Relaxed structures from a DFT study of these cases, among others:
- the reaction In(NMe2)2* + F* + HNMe2(g) → In(NMe2)3* + HF(g) at a top In atom (originally bonded to 6 F) on InF3(01-12)
- the reaction In(NMe2)3* → In vacancy + In(NMe2)3(g) at a top In atom (originally bonded to 6 F) on InF3(01-12)
- the reaction In* + 3 F* → In vacancy + InF3(g) at a top In atom (originally bonded to 6 F) on InF3(01-12)
- the reaction In* + 3 F* + 3 HNMe2(g) → In vacancy + In(NMe2)3(g) + 3 HF(g) at a top In atom (originally bonded to 6 F) on InF3(01-12)
- the vacancy left by removing a top In atom (originally bonded to 6 F) and 3 F on InF3(01-12)
- the etch reaction InF3(s) + 3 HNMe2(g) → In(NMe2)3(g) + 3 HF(g) of bulk InF3 (R-3c)
- gaseous In(NMe2)3
- the reaction In(NMe2)2* + F* + Ga(NMe2)3(g) → In(NMe2)3* + GaF(NMe2)2(g) at a top In atom (originally bonded to 6 F) on InF3(01-12)

They can include metastable forms and reference structures, such as a clean host or a free molecule. Learned potentials proposed many of the starting structures, and made any amorphous part.

A slab (C6F69H18In24N3), relaxed in r2SCAN+rVV10 with the first 24 atoms held:
120
Lattice="11.4597 0 0 5.7299 10.2496 0 0 0 30" pbc="T T F"
F 4.925 1.24 6.003
F 10.655 1.24 6.003
F 7.801 6.435 6
F 13.531 6.436 6
F 10.554 8.828 6.565
F 16.284 8.828 6.565
F 7.689 9.105 6.56
F 13.419 9.105 6.56
F 5.389 3.709 6.727
F 11.118 3.709 6.727
F 2.524 3.971 6.723
F 8.254 3.971 6.723
In 0.406 0.037 7.272
In 6.136 0.037 7.272
F 1.966 1.437 7.312
F 7.696 1.437 7.312
In 3.796 2.465 7.317
In 9.526 2.465 7.317
In 6.662 5.218 7.319
In 12.392 5.218 7.319
F 4.825 6.239 7.313
F 10.555 6.239 7.314
In 9 7.645 7.278
In 14.73 7.645 7.277
F 13.181 6.803 8.413
F 4.702 0.95 8.474
F 10.468 0.997 8.478
F 7.617 6.659 8.495
F 6.663 4.253 9.143
F 9.601 8.396 9.134
F 15.349 8.373 9.113
F 12.509 9.548 9.093
F 9.551 3.37 9.204
F 12.31 4.301 9.186
F 6.794 9.631 9.155
F 3.725 3.232 9.251
F 14.504 5.887 10.326
F 5.824 6.767 10.413
F 8.79 0.917 10.536
F 11.518 6.742 10.519
F 5.977 1.722 10.715
F 11.729 1.782 10.719
F 8.892 5.945 10.702
F 2.998 0.871 10.886
In 12.728 5.143 11.039
In 7 5.15 10.99
In 12.748 10.224 11.033
In 9.869 2.591 11.127
In 15.496 7.573 11.064
In 9.821 7.743 11.114
In 4.147 2.554 11.221
In 6.883 10.221 11.17
F 13.613 8.37 11.375
F 5.228 4.261 11.536
F 16.524 9.293 11.527
F 8.091 3.492 11.569
F 7.975 8.529 11.594
F 10.919 9.424 11.598
F 2.398 3.549 11.686
F 10.971 4.244 11.822
F 3.987 6.25 12.67
F 7.076 6.172 12.798
F 7.534 0.487 12.963
F 12.552 5.924 12.98
F 10.148 1.911 13.08
F 1.028 0.375 13.219
F 4.511 1.993 13.223
F 9.995 7.318 13.166
F 14.959 8.454 13.638
F 6.756 3.585 13.737
F 12.561 3.155 13.9
F 9.34 4.814 14.15
In 11.462 4.849 14.441
F 11.999 8.658 14.526
In 11.47 1.512 14.671
F 4.228 4.469 14.661
In 7.341 5.379 14.669
In 15.03 6.506 14.672
In 13.728 9.755 14.728
F 9.21 10.028 14.774
In 5.38 2.709 15.003
In 10.044 8.134 15.089
F 5.586 6.619 15.168
F 9.615 0.605 15.323
H 6.721 8.926 15.302
F 13.346 5.531 15.357
F 8.22 7.091 15.378
F 6.698 1.03 15.457
F 10.902 3.28 15.742
F 10.899 6.329 15.741
F 14.329 8.085 15.976
H 2.496 3.343 16.2
F 6.664 4.156 16.179
H 5.201 9.178 16.183
C 6.282 9.315 16.218
N 0.902 0.506 16.386
N 4.239 2.261 16.782
In 3.069 0.405 16.859
C 3.196 3.291 17.034
H 6.652 8.731 17.066
N 9.952 8.8 17.15
H 11.809 9.814 17.053
H 3.649 4.278 17.151
H 10.581 0.913 17.476
C 11.661 1.019 17.599
H 11.892 2.072 17.747
H 8.315 7.568 17.702
H 11.9 8.165 17.708
C 11.301 9.082 17.681
H 6.022 1.633 17.762
C 5.169 2.281 17.949
H 2.667 3.045 17.96
H 5.539 3.296 18.103
C 9.296 7.854 18.075
H 9.9 6.946 18.172
H 0.529 0.465 18.478
H 11.231 9.485 18.697
H 4.638 1.944 18.842
F 2.788 0.567 18.852
H 9.183 8.321 19.057

A slab (C6F69H18In24N3), relaxed in r2SCAN+rVV10 with the first 24 atoms held:
120
Lattice="11.4597 0 0 5.7299 10.2496 0 0 0 30" pbc="T T F"
F 4.925 1.24 6.003
F 10.655 1.24 6.003
F 7.801 6.435 6
F 13.531 6.436 6
F 10.554 8.828 6.565
F 16.284 8.828 6.565
F 7.689 9.105 6.56
F 13.419 9.105 6.56
F 5.389 3.709 6.727
F 11.118 3.709 6.727
F 2.524 3.971 6.723
F 8.254 3.971 6.723
In 0.406 0.037 7.272
In 6.136 0.037 7.272
F 1.966 1.437 7.312
F 7.696 1.437 7.312
In 3.796 2.465 7.317
In 9.526 2.465 7.317
In 6.662 5.218 7.319
In 12.392 5.218 7.319
F 4.825 6.239 7.313
F 10.555 6.239 7.314
In 9 7.645 7.278
In 14.73 7.645 7.277
F 13.214 6.782 8.425
F 4.701 0.953 8.473
F 10.486 1.004 8.484
F 7.577 6.701 8.474
F 9.604 8.406 9.132
F 15.332 8.401 9.102
F 12.475 9.533 9.104
F 9.48 3.327 9.204
F 6.637 4.287 9.165
F 12.358 4.294 9.176
F 6.815 9.655 9.165
F 3.722 3.245 9.257
F 14.449 5.897 10.44
F 5.811 6.778 10.429
F 8.745 0.91 10.499
F 11.563 6.81 10.528
F 8.829 6.013 10.646
F 5.944 1.751 10.707
F 11.731 1.812 10.762
F 2.998 0.909 10.936
In 6.986 5.165 11.023
In 15.476 7.602 11.034
In 12.705 10.246 11.032
In 9.831 2.558 11.144
In 12.651 5.109 11.072
In 9.831 7.744 11.107
In 4.133 2.605 11.235
In 6.887 10.239 11.183
F 10.75 4.387 11.482
F 13.632 8.441 11.45
F 16.526 9.309 11.486
F 8.061 3.5 11.606
F 5.196 4.323 11.583
F 8.022 8.577 11.641
F 10.903 9.426 11.649
F 2.39 3.573 11.759
F 4.059 6.425 12.746
F 7.154 6.238 12.815
F 7.446 0.604 12.953
F 10.052 1.717 13.044
F 12.517 5.966 12.999
F 0.966 0.347 13.235
F 4.605 2.105 13.242
F 10.076 7.247 13.176
F 11.905 3.409 13.458
F 15.009 8.666 13.709
F 6.761 3.763 13.784
F 9.358 4.877 14.44
F 9.256 10.019 14.37
In 11.558 1.677 14.618
In 11.487 5.051 14.603
F 12.065 8.806 14.589
F 4.179 4.663 14.733
In 7.351 5.533 14.726
In 15.042 6.731 14.715
In 13.776 10.005 14.729
F 2.254 2.179 14.845
In 5.336 2.929 15.012
In 10.091 8.241 15.004
F 5.602 6.745 15.23
H 6.475 8.937 15.235
F 9.6 0.888 15.432
F 6.656 1.225 15.448
F 13.356 5.746 15.42
F 8.241 7.27 15.37
F 11.3 3.416 15.91
F 10.909 6.54 15.902
F 14.335 8.298 16.025
In 2.97 0.719 16.181
F 6.621 4.319 16.24
C 6.089 9.327 16.173
H 16.46 9.295 16.152
N 0.817 0.463 16.373
H 2.558 3.681 16.442
N 4.229 2.417 16.832
H 11.787 9.993 16.925
H 6.411 8.672 16.985
N 9.831 9.184 16.986
C 3.298 3.511 17.215
H 3.859 4.436 17.377
H 8.084 8.121 17.554
H 11.679 8.364 17.611
C 11.187 9.341 17.551
H 10.662 0.946 17.652
C 11.755 0.979 17.653
H 6.013 1.623 17.673
H 12.06 2.015 17.799
C 9.067 8.36 17.941
C 5.178 2.253 17.954
H 9.593 7.417 18.128
H 5.575 3.232 18.234
H 2.802 3.251 18.158
H 0.654 0.367 18.49
H 11.144 9.761 18.56
H 4.672 1.825 18.826
H 8.965 8.884 18.9

A slab (C6F69H18In24N3), relaxed in r2SCAN+rVV10 with the first 24 atoms held:
120
Lattice="11.4597 0 0 5.7299 10.2496 0 0 0 30" pbc="T T F"
F 4.925 1.24 6.003
F 10.655 1.24 6.003
F 7.801 6.435 6
F 13.531 6.436 6
F 10.554 8.828 6.565
F 16.284 8.828 6.565
F 7.689 9.105 6.56
F 13.419 9.105 6.56
F 5.389 3.709 6.727
F 11.118 3.709 6.727
F 2.524 3.971 6.723
F 8.254 3.971 6.723
In 0.406 0.037 7.272
In 6.136 0.037 7.272
F 1.966 1.437 7.312
F 7.696 1.437 7.312
In 3.796 2.465 7.317
In 9.526 2.465 7.317
In 6.662 5.218 7.319
In 12.392 5.218 7.319
F 4.825 6.239 7.313
F 10.555 6.239 7.314
In 9 7.645 7.278
In 14.73 7.645 7.277
F 13.218 6.776 8.426
F 4.675 0.949 8.473
F 10.487 1.013 8.481
F 7.592 6.688 8.481
F 9.612 8.388 9.134
F 15.362 8.357 9.12
F 12.491 9.532 9.092
F 3.763 3.341 9.19
F 9.465 3.333 9.219
F 6.641 4.303 9.184
F 12.355 4.278 9.173
F 6.797 9.639 9.167
F 14.492 5.885 10.423
F 8.791 0.889 10.51
F 11.568 6.747 10.51
F 5.851 6.769 10.51
F 6.032 1.749 10.555
F 8.843 5.978 10.707
F 3 0.89 10.803
F 11.717 1.776 10.766
In 12.738 10.24 11.028
In 4.189 2.558 11.071
In 9.829 2.565 11.149
In 7 5.13 11.07
In 12.705 5.08 11.066
In 15.497 7.586 11.078
In 9.862 7.724 11.103
In 6.909 10.223 11.189
F 13.637 8.417 11.425
F 16.56 9.289 11.543
F 5.233 4.239 11.632
F 10.832 4.324 11.592
F 10.909 9.448 11.585
F 2.45 3.508 11.665
F 8.051 3.46 11.716
F 8.049 8.561 11.658
F 4.035 6.372 12.767
F 7.506 0.568 12.944
F 7.079 5.999 12.949
F 4.768 1.939 12.98
F 12.591 5.906 12.99
F 10.101 1.776 13.063
F 10.196 7.246 13.128
F 1.074 0.396 13.251
F 12.167 3.325 13.561
F 15 8.621 13.718
F 9.411 4.877 14.306
F 6.69 3.648 14.541
F 12.165 8.589 14.527
F 9.589 10.137 14.505
In 11.532 1.638 14.628
In 11.499 5.007 14.565
In 15.035 6.692 14.749
In 13.739 9.943 14.749
F 4.138 4.603 14.794
F 2.727 2.134 14.879
In 4.911 2.661 14.875
In 7.434 5.568 14.927
F 8.213 7.517 15.006
In 10.17 8.213 14.988
F 5.563 6.714 15.308
H 6.469 8.951 15.297
F 9.595 0.835 15.406
F 6.46 0.98 15.398
F 13.335 5.719 15.444
F 11.268 3.369 15.884
F 10.857 6.459 15.885
F 14.36 8.282 16.059
C 6.125 9.377 16.236
H 16.496 9.353 16.269
N 0.875 0.526 16.372
In 3.048 0.598 16.352
H 2.585 3.534 16.717
F 7.532 5.225 16.862
N 4.326 2.323 16.964
N 9.792 9.001 17.034
H 6.49 8.757 17.057
H 11.706 9.9 17.089
C 3.413 3.407 17.41
H 8.126 7.717 17.37
H 3.956 4.355 17.468
H 10.723 1.094 17.628
C 11.816 1.09 17.641
H 6.217 1.585 17.578
C 11.097 9.226 17.688
H 12.156 2.116 17.773
H 11.624 8.271 17.787
C 5.462 2.288 17.907
C 9.027 8.055 17.872
H 5.924 3.28 17.954
H 9.633 7.167 18.067
H 3.031 3.179 18.412
H 0.686 0.475 18.486
H 10.975 9.654 18.689
H 8.768 8.511 18.835
H 5.12 2.02 18.912

A slab (C6F69H18In24N3), relaxed in r2SCAN+rVV10 with the first 24 atoms held:
120
Lattice="11.4597 0 0 5.7299 10.2496 0 0 0 30" pbc="T T F"
F 4.925 1.24 6.003
F 10.655 1.24 6.003
F 7.801 6.435 6
F 13.531 6.436 6
F 10.554 8.828 6.565
F 16.284 8.828 6.565
F 7.689 9.105 6.56
F 13.419 9.105 6.56
F 5.389 3.709 6.727
F 11.118 3.709 6.727
F 2.524 3.971 6.723
F 8.254 3.971 6.723
In 0.406 0.037 7.272
In 6.136 0.037 7.272
F 1.966 1.437 7.312
F 7.696 1.437 7.312
In 3.796 2.465 7.317
In 9.526 2.465 7.317
In 6.662 5.218 7.319
In 12.392 5.218 7.319
F 4.825 6.239 7.313
F 10.555 6.239 7.314
In 9 7.645 7.278
In 14.73 7.645 7.277
F 13.174 6.81 8.407
F 4.693 0.94 8.47
F 10.488 1.016 8.487
F 7.614 6.663 8.496
F 9.603 8.391 9.138
F 15.348 8.362 9.119
F 6.804 9.618 9.142
F 12.506 9.551 9.098
F 9.536 3.391 9.185
F 6.652 4.267 9.151
F 12.321 4.297 9.184
F 3.743 3.22 9.26
F 14.492 5.889 10.319
F 5.822 6.772 10.44
F 8.78 0.912 10.505
F 11.525 6.746 10.521
F 5.987 1.717 10.711
F 11.726 1.776 10.741
F 8.896 5.953 10.712
F 2.998 0.878 10.918
In 12.723 5.134 11.047
In 7.006 5.159 11
In 12.751 10.219 11.043
In 9.854 2.588 11.088
In 15.484 7.565 11.078
In 9.833 7.745 11.122
In 6.884 10.206 11.148
In 4.167 2.553 11.238
F 13.603 8.363 11.386
F 16.514 9.298 11.499
F 8.079 3.484 11.553
F 5.251 4.256 11.569
F 7.978 8.524 11.585
F 10.916 9.437 11.603
F 2.426 3.561 11.689
F 10.943 4.241 11.757
F 3.942 6.21 12.665
F 7.095 6.171 12.815
F 7.571 0.455 12.978
F 12.504 5.929 12.981
F 10.037 1.885 13.051
F 1.008 0.366 13.192
F 4.598 2.002 13.242
F 9.999 7.38 13.191
F 15.008 8.429 13.617
F 12.487 3.185 13.785
F 6.856 3.598 13.795
F 9.379 4.865 14.212
In 11.49 4.866 14.494
In 11.438 1.538 14.558
F 12.045 8.708 14.567
F 4.344 4.468 14.678
In 7.369 5.437 14.709
In 3.631 6.485 14.681
In 13.831 9.742 14.739
F 9.343 10.116 14.919
In 5.483 2.689 15.032
In 10.088 8.178 15.116
F 5.629 6.669 15.18
F 13.404 5.476 15.339
F 9.852 0.426 15.357
F 8.25 7.168 15.406
F 6.887 1.051 15.506
F 10.94 3.228 15.738
F 10.968 6.374 15.77
F 1.336 0.928 15.957
F 14.354 8.041 15.963
F 6.723 4.204 16.224
H 2.681 3.385 16.25
N 4.378 2.24 16.834
In 3.154 0.395 16.992
C 3.381 3.317 17.079
H 11.954 9.694 17.114
H 3.884 4.282 17.187
N 10.056 8.769 17.225
H 11.999 7.994 17.614
C 11.442 8.932 17.703
H 6.105 1.503 17.838
H 8.317 7.709 17.82
H 9.817 6.77 17.903
H 11.967 1.712 18.044
C 5.308 2.228 17.994
H 2.84 3.094 18.004
H 5.761 3.212 18.128
C 9.377 7.758 18.064
N 2.224 0.764 18.807
H 11.457 9.242 18.754
C 0.823 1.118 18.901
H 4.749 1.976 18.903
H 0.155 0.243 18.968
H 9.482 8.012 19.121
H 12.115 1.718 19.808
H 9.47 10.101 19.945
C 2.674 0.089 20.001
H 7.863 9.4 20.215
H 2.535 0.74 20.878
